Relaxed structures from a DFT study of an O vacancy in amorphous In-Ga-Zn oxide (In:Ga:Zn = 1:3:2)

They can include metastable forms and reference structures, such as a clean host or a free molecule. Learned potentials proposed many of the starting structures, and made any amorphous part.

A periodic cell (Ga36In12O95Zn24), relaxed in r2SCAN:
167
Lattice="12.8171 0 0 0 12.8171 0 0 0 12.8171" pbc="T T T"
O 12.755 0.446 0.003
Ga 3.282 10.244 0.101
O 12.5 10.768 0.405
O 2.916 12.037 0.39
O 4.927 9.444 0.473
Ga 0.012 5.147 0.658
O 11.698 6.599 0.652
Ga 2.893 5.094 0.753
O 6.341 7.051 0.759
Ga 9.72 0.588 0.905
Zn 4.475 7.589 0.895
O 12.596 3.284 0.954
O 5.978 12.213 1.011
In 0.282 8.868 1.119
Ga 9.364 9.038 1.163
Ga 4.322 2.72 1.276
O 2.353 9.501 1.542
Zn 6.229 10.313 1.556
O 8.285 1.334 1.685
Zn 7.741 3.344 1.653
O 8.989 7.28 1.688
Ga 12.526 12.152 1.686
O 4.274 4.514 1.808
O 1.427 5.469 1.763
O 11.031 9.099 1.996
O 8.107 10.071 2
Zn 2.694 0.104 2.095
Ga 6.631 0.698 2.099
O 10.785 12.645 2.237
O 6.023 2.488 2.325
Ga 7.284 7.011 2.339
O 0.756 0.654 2.568
O 3.436 1.773 2.588
Ga 0.111 2.388 2.567
In 10.923 6.944 2.6
O 3.849 7.011 2.59
O 8.84 4.28 2.95
O 11.685 5.056 2.949
O 0.429 7.78 2.893
O 6.507 5.501 3.116
O 4.966 10.416 3.088
Ga 3.141 10.149 3.162
O 0.08 11.02 3.225
O 11.189 2.237 3.275
Ga 2.213 7.427 3.332
Ga 4.596 5.499 3.474
Ga 10.486 3.887 3.626
Zn 0.663 5.167 3.676
O 2.71 11.843 3.735
O 6.023 0.382 3.813
O 7.249 8.164 3.833
O 0.963 3.27 3.902
Ga 8.233 9.737 3.857
Ga 10.824 0.539 3.989
In 11.51 9.667 4.041
Ga 5.671 2.197 4.298
Ga 7.652 4.689 4.334
O 2.313 5.911 4.426
O 10.494 7.777 4.405
O 2.626 8.903 4.364
Ga 5.537 11.508 4.44
In 2.752 2.492 4.489
O 4.464 3.725 4.544
Ga 0.952 12.17 4.51
O 9.714 10.544 4.624
O 7.214 10.93 4.789
O 9.35 0.698 5.043
O 7.221 2.996 4.985
O 12.131 0.072 5.18
O 4.906 6.315 5.197
O 1.836 0.917 5.447
O 10.129 4.071 5.419
Zn 6.517 7.343 5.434
O 0.011 5.803 5.714
O 7.766 5.849 5.716
O 4.696 1.406 5.899
Zn 11.602 7.381 5.883
Zn 1.607 9.245 5.944
O 12.421 9.173 5.893
O 4.745 11.183 6.059
In 8.633 11.825 6.064
In 8.931 2.396 6.163
Ga 1.796 6.024 6.197
O 1.4 11.18 6.176
In 3.175 12.452 6.407
In 4.669 4.842 6.58
Zn 12.758 1.111 6.767
O 2.569 4.434 6.853
In 11.681 4.512 6.855
O 2.16 7.635 6.997
Zn 8.933 5.583 7.148
O 7.663 0.959 7.217
Ga 5.888 1.729 7.266
O 11.374 2.458 7.318
Zn 5.648 9.998 7.308
Zn 12.354 10.594 7.289
O 10.696 6.512 7.446
O 7.48 10.659 7.503
O 5.871 3.556 7.595
O 10.243 11.244 7.634
O 9.007 3.619 7.872
O 1.389 1.765 8.042
O 4.627 6.333 8.231
Ga 1.722 3.551 8.31
O 12.573 12.465 8.3
In 6.525 7.449 8.383
Ga 3.329 7.747 8.42
O 0.202 4.587 8.469
O 4.035 9.496 8.535
O 3.078 12.303 8.501
Ga 8.9 10.266 8.557
O 12.353 9.1 8.704
O 7.902 5.865 8.824
Ga 11.064 7.819 8.825
Ga 10.345 2.729 8.865
O 5.657 1.082 8.953
Zn 7.07 4.086 9.015
Ga 1.394 0.179 9.118
O 9.351 8.623 9.182
Ga 10.866 12.254 9.165
In 7.736 0.727 9.432
O 9.961 1.032 9.408
Zn 4.047 0.754 9.798
O 2.817 3.781 9.785
O 2.611 6.85 9.85
Ga 3.362 10.782 9.836
O 8.769 11.591 9.857
Zn 4.004 5.368 9.976
Zn 9.476 5.644 9.974
O 11.26 6.604 10.197
O 7.696 2.694 10.254
O 10.441 3.932 10.292
Zn 12.399 4.804 10.31
O 1.549 11.335 10.309
Zn 0.262 9.825 10.36
O 6.373 7.682 10.502
O 11.52 11.162 10.509
O 2.297 1.093 10.665
O 5.677 4.719 10.719
O 4.565 11.941 10.84
Zn 8.314 8.442 10.93
O 0.183 2.87 10.984
Ga 2.038 2.898 11.216
O 3.449 9.505 11.217
O 7.141 0.209 11.448
Zn 5.46 9.128 11.398
O 8.845 6.634 11.54
Ga 1.771 7.049 11.456
Zn 6.218 3.002 11.557
Zn 9.088 3.112 11.611
Ga 8.09 11.48 11.595
O 0.77 5.456 11.761
O 0.692 8.504 11.844
O 7.3 9.887 11.783
In 6.893 5.961 11.913
Zn 10.726 7.202 11.977
Zn 1.504 12.522 11.956
Ga 5.425 0.021 12.187
O 10.058 9.131 12.242
Ga 10.98 10.791 12.178
Ga 12.123 2.104 12.382
O 3.254 6.572 12.525
O 5.068 1.827 12.558
O 10.294 1.935 12.579
O 7.645 4.004 12.672
O 9.547 11.848 12.706
O 2.828 3.372 12.803

A periodic cell (Ga36In12O95Zn24), relaxed in HSE06:
167
Lattice="12.8171 0 0 0 12.8171 0 0 0 12.8171" pbc="T T T"
O 12.754 0.443 0.002
Ga 3.305 10.251 0.101
O 12.483 10.78 0.419
O 2.902 12.028 0.375
O 4.937 9.435 0.476
Ga 0.015 5.125 0.644
O 11.631 6.498 0.646
Ga 2.893 5.086 0.756
O 6.346 7.034 0.766
Ga 9.711 0.585 0.904
Zn 4.482 7.581 0.911
O 12.576 3.273 0.961
O 5.98 12.225 0.995
In 0.319 8.918 1.131
Ga 9.38 9.029 1.181
Ga 4.33 2.718 1.26
O 2.377 9.515 1.541
Zn 6.23 10.33 1.552
O 8.273 1.327 1.673
Zn 7.746 3.342 1.654
O 8.998 7.284 1.711
Ga 12.508 12.163 1.695
O 4.277 4.503 1.802
O 1.42 5.42 1.758
O 11.055 9.084 1.992
O 8.113 10.06 1.998
Zn 2.671 0.093 2.077
Ga 6.618 0.708 2.09
O 10.775 12.667 2.247
O 6.021 2.49 2.327
Ga 7.293 7.01 2.342
O 3.432 1.759 2.543
O 0.742 0.659 2.561
Ga 0.1 2.389 2.57
In 10.953 6.936 2.586
O 3.85 6.984 2.599
O 0.464 7.764 2.836
O 8.844 4.262 2.963
O 11.686 5.062 3.004
O 6.522 5.497 3.115
O 4.974 10.429 3.092
Ga 3.156 10.148 3.163
O 0.051 11.03 3.237
O 11.191 2.246 3.296
Ga 2.226 7.422 3.341
Ga 4.618 5.475 3.465
Ga 10.486 3.893 3.648
Zn 0.678 5.149 3.677
O 2.691 11.831 3.707
O 6.012 0.388 3.797
O 7.237 8.171 3.827
O 0.979 3.254 3.892
Ga 8.215 9.742 3.851
Ga 10.833 0.555 4.002
In 11.497 9.665 4.041
Ga 5.681 2.194 4.313
Ga 7.658 4.685 4.335
In 2.758 2.457 4.428
O 10.533 7.772 4.381
O 2.626 8.905 4.356
Ga 5.543 11.522 4.439
O 4.448 3.697 4.537
O 2.289 5.93 4.45
Ga 0.958 12.165 4.517
O 9.703 10.516 4.631
O 7.223 10.959 4.773
O 7.225 2.998 4.992
O 9.375 0.691 5.081
O 12.151 0.097 5.18
O 4.923 6.27 5.19
O 1.884 0.905 5.422
O 10.128 4.051 5.439
Zn 6.518 7.327 5.423
O 0.003 5.797 5.749
O 7.796 5.863 5.69
O 4.734 1.391 5.904
Zn 11.603 7.379 5.882
O 12.421 9.18 5.883
Zn 1.608 9.25 5.939
O 4.74 11.186 6.046
In 8.649 11.81 6.056
In 8.922 2.395 6.172
Ga 1.78 6.035 6.218
O 1.411 11.186 6.173
In 3.181 12.45 6.408
In 4.642 4.834 6.584
Zn 12.727 1.112 6.79
O 2.564 4.463 6.883
In 11.67 4.518 6.872
O 2.159 7.644 7.01
Zn 8.924 5.587 7.146
O 7.667 0.976 7.234
Ga 5.896 1.739 7.276
O 11.373 2.478 7.341
Zn 5.647 10.006 7.302
Zn 12.338 10.582 7.295
O 10.689 6.519 7.45
O 7.494 10.658 7.481
O 5.862 3.568 7.586
O 10.247 11.243 7.637
O 9.004 3.618 7.87
O 1.383 1.765 8.026
O 4.614 6.335 8.228
Ga 1.711 3.549 8.308
O 12.566 12.466 8.315
In 6.511 7.436 8.397
Ga 3.328 7.754 8.429
O 0.193 4.579 8.473
O 4.033 9.503 8.543
O 3.076 12.311 8.491
Ga 8.899 10.272 8.55
O 12.343 9.095 8.709
O 7.897 5.865 8.819
Ga 11.052 7.821 8.829
Ga 10.329 2.731 8.872
O 5.664 1.111 8.966
Zn 7.065 4.086 9.008
Ga 1.394 0.181 9.106
O 9.348 8.636 9.181
Ga 10.859 12.251 9.173
In 7.74 0.744 9.43
O 9.961 1.032 9.405
Zn 4.043 0.755 9.782
O 2.805 3.777 9.779
Ga 3.364 10.791 9.838
O 8.771 11.601 9.84
O 2.623 6.873 9.872
Zn 3.997 5.363 9.968
Zn 9.47 5.649 9.976
O 11.245 6.613 10.199
O 7.707 2.702 10.251
O 10.433 3.935 10.289
Zn 12.395 4.811 10.31
O 1.552 11.333 10.293
Zn 0.259 9.825 10.361
O 6.369 7.677 10.506
O 11.509 11.157 10.518
O 2.279 1.096 10.647
O 5.677 4.733 10.728
O 4.561 11.96 10.836
Zn 8.306 8.439 10.923
O 0.181 2.878 11.007
Ga 2.032 2.898 11.211
O 3.467 9.527 11.22
O 7.15 0.206 11.43
Zn 5.467 9.135 11.393
O 8.826 6.634 11.538
Ga 1.772 7.052 11.472
Zn 6.231 3.018 11.552
Zn 9.094 3.119 11.618
Ga 8.102 11.484 11.577
O 7.301 9.902 11.747
O 0.767 5.467 11.758
In 6.889 5.963 11.917
O 0.696 8.508 11.868
Zn 1.501 12.524 11.942
Zn 10.708 7.191 11.987
Ga 5.442 0.034 12.171
Ga 10.973 10.784 12.185
O 10.055 9.128 12.258
Ga 12.119 2.095 12.39
O 5.084 1.833 12.55
O 10.292 1.923 12.579
O 3.24 6.576 12.551
O 7.651 4.012 12.674
O 9.544 11.847 12.704
O 2.841 3.376 12.784
